Relaxed crystal structures

Zr2SnH (I4/mcm), relaxed in r2SCAN:
{"group": "I4/mcm", "cell": {"a": 6.912, "c": 5.881}, "sites": [["Zr", "8h", 0.1551, 0.6551, 0], ["Sn", "4a", 0, 0, 0.25], ["H", "4b", 0, 0.5, 0.25]]}

BaSnH (Cmcm), relaxed in r2SCAN:
{"group": "Cmcm", "cell": {"a": 4.835, "b": 14.745, "c": 4.619}, "sites": [["Ba", "4c", 0, 0.1647, 0.25], ["Sn", "4c", 0, 0.4451, 0.25], ["H", "4c", 0, 0.7475, 0.25]]}

LaSnH (P4/nmm), relaxed in r2SCAN:
{"group": "P4/nmm", "origin": 2, "cell": {"a": 4.261, "c": 8.005}, "sites": [["Sn", "2a", 0.75, 0.25, 0], ["La", "2c", 0.25, 0.25, 0.3315], ["H", "2b", 0.75, 0.25, 0.5]]}

ZrSnPo (P4/nmm), relaxed in r2SCAN:
{"group": "P4/nmm", "origin": 2, "cell": {"a": 4.148, "c": 9.037}, "sites": [["Sn", "2a", 0.75, 0.25, 0], ["Zr", "2c", 0.25, 0.25, 0.253], ["Po", "2c", 0.25, 0.25, 0.622]]}

Co3Sn3H (P-6m2), relaxed in r2SCAN:
{"group": "P-6m2", "cell": {"a": 5.244, "c": 4.386}, "sites": [["Co", "3j", 0.5055, 0.4945, 0], ["Sn", "1a", 0, 0, 0], ["Sn", "1d", "1/3", "2/3", 0.5], ["Sn", "1f", "2/3", "1/3", 0.5], ["H", "1c", "1/3", "2/3", 0]]}

Zr2PbH (I4/mcm), relaxed in PBEsol:
{"group": "I4/mcm", "cell": {"a": 6.858, "c": 6.014}, "sites": [["Zr", "8h", 0.1528, 0.6528, 0], ["Pb", "4a", 0, 0, 0.25], ["H", "4b", 0, 0.5, 0.25]]}

Zr2SiH (I4/mcm), relaxed in PBEsol:
{"group": "I4/mcm", "cell": {"a": 6.564, "c": 5.453}, "sites": [["Zr", "8h", 0.1645, 0.6645, 0], ["Si", "4a", 0, 0, 0.25], ["H", "4b", 0, 0.5, 0.25]]}

Hf2SnH (I4/mcm), relaxed in PBEsol:
{"group": "I4/mcm", "cell": {"a": 6.742, "c": 5.794}, "sites": [["Hf", "8h", 0.1556, 0.6556, 0], ["Sn", "4a", 0, 0, 0.25], ["H", "4b", 0, 0.5, 0.25]]}
